Relaxed structures from a DFT study of Si (Fd-3m); in shear on (111) along [1-10]

They can include metastable forms, forms that only their symmetry keeps from distorting, and reference structures, such as a clean host or a free molecule. Many lattices were held, and may come from another functional.

The crystal (Si), relaxed in r2SCAN with its shear strain held at 1.4% and its other strains free:
{"group": "P-1", "cell": {"a": 3.826, "b": 3.842, "c": 3.846, "alpha": 119.88, "beta": 119.46, "gamma": 90.39}, "sites": [["Si", "2i", 0.125, 0.375, 0.2495]]}

The crystal (Si), relaxed in r2SCAN with its shear strain held at 3.5% and its other strains free:
{"group": "P-1", "cell": {"a": 3.798, "b": 3.836, "c": 3.844, "alpha": 119.69, "beta": 118.62, "gamma": 91.03}, "sites": [["Si", "2i", 0.1252, 0.3751, 0.2488]]}

The crystal (Si), relaxed in r2SCAN with its shear strain held at 7% and its other strains free:
{"group": "P-1", "cell": {"a": 3.754, "b": 3.824, "c": 3.837, "alpha": 119.35, "beta": 117.15, "gamma": 92.19}, "sites": [["Si", "2i", 0.1257, 0.3752, 0.2478]]}

The crystal (Si), relaxed in r2SCAN with its shear strain held at 10.5% and its other strains free:
{"group": "P-1", "cell": {"a": 3.715, "b": 3.813, "c": 3.822, "alpha": 118.91, "beta": 115.58, "gamma": 93.6}, "sites": [["Si", "2i", 0.1266, 0.3753, 0.2467]]}

The crystal (Si), relaxed in r2SCAN with its shear strain held at 14% and its other strains free:
{"group": "P-1", "cell": {"a": 3.682, "b": 3.801, "c": 3.804, "alpha": 118.46, "beta": 113.92, "gamma": 95.19}, "sites": [["Si", "2i", 0.1278, 0.3758, 0.2458]]}

The crystal (Si), relaxed in r2SCAN with its shear strain held at 17.5% and its other strains free:
{"group": "P-1", "cell": {"a": 3.651, "b": 3.783, "c": 3.788, "alpha": 117.98, "beta": 96.91, "gamma": 112.21}, "sites": [["Si", "2i", 0.3708, 0.2554, 0.1236]]}

The crystal (Si), relaxed in r2SCAN with its shear strain held at 21% and its other strains free:
{"group": "P-1", "cell": {"a": 3.624, "b": 3.76, "c": 3.775, "alpha": 117.45, "beta": 98.74, "gamma": 110.46}, "sites": [["Si", "2i", 0.369, 0.2565, 0.1228]]}

The crystal (Si), relaxed in r2SCAN with its shear strain held at 24.5% and its other strains free:
{"group": "P-1", "cell": {"a": 3.6, "b": 3.736, "c": 3.761, "alpha": 116.91, "beta": 100.67, "gamma": 108.69}, "sites": [["Si", "2i", 0.3671, 0.2577, 0.1217]]}

The crystal (Si), relaxed in r2SCAN with its shear strain held at 31.5% and its other strains free:
{"group": "P-1", "cell": {"a": 3.555, "b": 3.687, "c": 3.74, "alpha": 116.09, "beta": 104.38, "gamma": 105.0}, "sites": [["Si", "2i", 0.3618, 0.261, 0.1189]]}

The crystal (Si), relaxed in r2SCAN with its shear strain held at 35% and its other strains free:
{"group": "P-1", "cell": {"a": 3.528, "b": 3.659, "c": 3.737, "alpha": 115.98, "beta": 105.99, "gamma": 103.01}, "sites": [["Si", "2i", 0.3578, 0.264, 0.1173]]}

The crystal (Si), relaxed in r2SCAN with its shear strain held at 28% and its other strains free:
{"group": "P-1", "cell": {"a": 3.577, "b": 3.712, "c": 3.749, "alpha": 116.45, "beta": 102.55, "gamma": 106.88}, "sites": [["Si", "2i", 0.3647, 0.2592, 0.1204]]}

The crystal (Si), relaxed in PBEsol with its shear strain held at 1.4% and its other strains free:
{"group": "P-1", "cell": {"a": 3.824, "b": 3.839, "c": 3.843, "alpha": 119.88, "beta": 119.46, "gamma": 90.39}, "sites": [["Si", "2i", 0.125, 0.375, 0.2495]]}

The crystal (Si), relaxed in PBEsol with its shear strain held at 3.5% and its other strains free:
{"group": "P-1", "cell": {"a": 3.795, "b": 3.833, "c": 3.841, "alpha": 119.68, "beta": 118.62, "gamma": 91.04}, "sites": [["Si", "2i", 0.1252, 0.3751, 0.2487]]}

The crystal (Si), relaxed in PBEsol with its shear strain held at 7% and its other strains free:
{"group": "P-1", "cell": {"a": 3.751, "b": 3.821, "c": 3.832, "alpha": 119.3, "beta": 117.14, "gamma": 92.27}, "sites": [["Si", "2i", 0.1258, 0.3752, 0.2475]]}

The crystal (Si), relaxed in PBEsol with its shear strain held at 10.5% and its other strains free:
{"group": "P-1", "cell": {"a": 3.713, "b": 3.809, "c": 3.816, "alpha": 118.86, "beta": 115.55, "gamma": 93.75}, "sites": [["Si", "2i", 0.1267, 0.3754, 0.2464]]}

The crystal (Si), relaxed in PBEsol with its shear strain held at 14% and its other strains free:
{"group": "P-1", "cell": {"a": 3.679, "b": 3.796, "c": 3.796, "alpha": 118.4, "beta": 113.88, "gamma": 95.38}, "sites": [["Si", "2i", 0.1281, 0.376, 0.2451]]}

The crystal (Si), relaxed in PBEsol with its shear strain held at 17.5% and its other strains free:
{"group": "P-1", "cell": {"a": 3.648, "b": 3.773, "c": 3.782, "alpha": 117.88, "beta": 97.17, "gamma": 112.17}, "sites": [["Si", "2i", 0.3702, 0.256, 0.1232]]}

The crystal (Si), relaxed in PBEsol with its shear strain held at 21% and its other strains free:
{"group": "P-1", "cell": {"a": 3.622, "b": 3.749, "c": 3.767, "alpha": 117.32, "beta": 99.11, "gamma": 110.42}, "sites": [["Si", "2i", 0.3682, 0.2571, 0.1221]]}

The crystal (Si), relaxed in PBEsol with its shear strain held at 28% and its other strains free:
{"group": "P-1", "cell": {"a": 3.574, "b": 3.695, "c": 3.738, "alpha": 116.33, "beta": 103.06, "gamma": 106.79}, "sites": [["Si", "2i", 0.3625, 0.2595, 0.1187]]}

The crystal (Si), relaxed in PBEsol with its shear strain held at 24.5% and its other strains free:
{"group": "P-1", "cell": {"a": 3.596, "b": 3.724, "c": 3.752, "alpha": 116.79, "beta": 101.07, "gamma": 108.65}, "sites": [["Si", "2i", 0.3658, 0.2583, 0.1206]]}

The crystal (Si), relaxed in RPBE with its shear strain held at 1.4% and its other strains free:
{"group": "P-1", "cell": {"a": 3.867, "b": 3.883, "c": 3.887, "alpha": 119.88, "beta": 119.46, "gamma": 90.39}, "sites": [["Si", "2i", 0.125, 0.375, 0.2495]]}

The crystal (Si), relaxed in RPBE with its shear strain held at 3.5% and its other strains free:
{"group": "P-1", "cell": {"a": 3.838, "b": 3.877, "c": 3.885, "alpha": 119.7, "beta": 118.62, "gamma": 91.02}, "sites": [["Si", "2i", 0.1252, 0.3751, 0.2488]]}

The crystal (Si), relaxed in RPBE with its shear strain held at 7% and its other strains free:
{"group": "P-1", "cell": {"a": 3.793, "b": 3.865, "c": 3.877, "alpha": 119.34, "beta": 117.15, "gamma": 92.2}, "sites": [["Si", "2i", 0.1257, 0.3752, 0.2478]]}

The crystal (Si), relaxed in RPBE with its shear strain held at 10.5% and its other strains free:
{"group": "P-1", "cell": {"a": 3.754, "b": 3.853, "c": 3.863, "alpha": 118.93, "beta": 115.57, "gamma": 93.58}, "sites": [["Si", "2i", 0.1267, 0.3754, 0.2469]]}

The crystal (Si), relaxed in RPBE with its shear strain held at 14% and its other strains free:
{"group": "P-1", "cell": {"a": 3.72, "b": 3.842, "c": 3.844, "alpha": 118.47, "beta": 113.92, "gamma": 95.18}, "sites": [["Si", "2i", 0.1278, 0.3757, 0.2458]]}

The crystal (Si), relaxed in RPBE with its shear strain held at 17.5% and its other strains free:
{"group": "P-1", "cell": {"a": 3.688, "b": 3.822, "c": 3.828, "alpha": 117.96, "beta": 96.91, "gamma": 112.21}, "sites": [["Si", "2i", 0.3708, 0.2554, 0.1237]]}

The crystal (Si), relaxed in RPBE with its shear strain held at 21% and its other strains free:
{"group": "P-1", "cell": {"a": 3.661, "b": 3.796, "c": 3.814, "alpha": 117.44, "beta": 98.79, "gamma": 110.43}, "sites": [["Si", "2i", 0.3691, 0.2568, 0.1229]]}

The crystal (Si), relaxed in RPBE with its shear strain held at 24.5% and its other strains free:
{"group": "P-1", "cell": {"a": 3.636, "b": 3.771, "c": 3.799, "alpha": 116.85, "beta": 100.72, "gamma": 108.67}, "sites": [["Si", "2i", 0.367, 0.2578, 0.1217]]}

The crystal (Si), relaxed in RPBE with its shear strain held at 31.5% and its other strains free:
{"group": "P-1", "cell": {"a": 3.584, "b": 3.716, "c": 3.778, "alpha": 116.12, "beta": 104.41, "gamma": 104.93}, "sites": [["Si", "2i", 0.3611, 0.2618, 0.1188]]}

The crystal (Si), relaxed in RPBE with its shear strain held at 28% and its other strains free:
{"group": "P-1", "cell": {"a": 3.609, "b": 3.745, "c": 3.789, "alpha": 116.46, "beta": 102.56, "gamma": 106.83}, "sites": [["Si", "2i", 0.3644, 0.2597, 0.1204]]}
